Relaxed point defects in Ta2Al4C5 (R-3m)

Each is one defect in a periodic cell, named by the atoms that it adds and removes. Nearby atoms may have rearranged, and its site needn't be the most stable one. Unless it was free, the lattice is the bulk crystal's, which may come from another functional.

One interstitial Be atom (Al28BeC35Ta14), relaxed in r2SCAN with the lattice free:
78
Lattice="-8.1621 -2.8274 0 14.6917 -2.8274 0 24.4862 -4.7124 13.3968" pbc="T T T"
C -4.897 -2.829 0.018
C -1.629 -2.829 0.024
C 1.632 -2.832 0.018
C 4.901 -2.831 0.018
C 8.163 -2.831 0.019
C 11.428 -2.833 0.024
C 14.691 -2.829 0.024
Ta 0.008 -3.771 1.195
Ta 3.262 -3.772 1.197
Ta 6.525 -3.768 1.195
Ta 9.794 -3.78 1.195
Ta 13.06 -3.773 1.201
Ta 1.636 -0.943 1.197
Ta 4.899 -0.949 1.197
C 1.629 -4.701 2.618
C 4.897 -4.72 2.634
C 8.178 -4.719 2.618
C 11.433 -4.715 2.634
C 14.69 -4.712 2.634
C 3.266 -1.888 2.613
C 6.521 -1.899 2.618
Al 9.81 -5.674 3.49
Al 13.062 -5.685 3.472
Al 6.553 -5.643 3.472
Al 16.332 -5.638 3.49
Al 4.878 -2.835 3.49
Al 8.163 -2.831 3.471
Al 11.404 -2.819 3.472
C 9.845 -5.667 5.439
C 13.061 -5.701 5.427
C 19.558 -5.696 5.439
C 6.567 -5.636 5.427
C 16.308 -5.611 5.439
C 8.163 -2.831 5.406
C 11.391 -2.81 5.427
Al 4.898 -4.747 5.64
Al 11.455 -4.701 5.64
Al 14.666 -4.699 5.64
Al 16.275 -7.486 5.699
Al 21.198 -4.787 5.699
Al 8.238 -4.7 5.699
Al 17.958 -4.715 5.794
Al 13.058 -5.83 7.508
Al 6.681 -5.574 7.508
Al 25.972 -5.57 7.508
Al 19.555 -5.758 7.621
Al 22.855 -5.658 7.605
Al 9.9 -5.638 7.621
Al 16.256 -5.577 7.621
C 19.591 -7.7 8.013
C 16.257 -7.457 7.977
C 22.964 -7.527 7.977
C 21.182 -4.818 7.977
C 17.958 -4.715 7.969
C 11.564 -4.636 8.013
C 14.556 -4.638 8.013
Be 13.06 -3.773 8.249
Al 16.316 -7.533 9.922
Al 22.868 -7.54 9.922
Al 17.958 -4.715 9.916
Al 21.219 -4.728 9.922
Al 26.1 -7.553 9.995
Al 29.403 -7.555 9.995
Al 19.592 -7.521 9.995
C 21.233 -8.48 10.822
C 24.486 -8.491 10.81
C 27.752 -8.498 10.822
C 16.33 -5.656 10.81
C 19.586 -5.654 10.81
C 22.855 -5.658 10.817
C 26.109 -5.651 10.822
Ta 29.379 -9.439 12.241
Ta 17.944 -6.6 12.237
Ta 21.235 -6.6 12.241
Ta 24.481 -6.59 12.241
Ta 31.024 -6.589 12.237
Ta 34.288 -6.612 12.237
Ta 27.752 -6.6 12.251
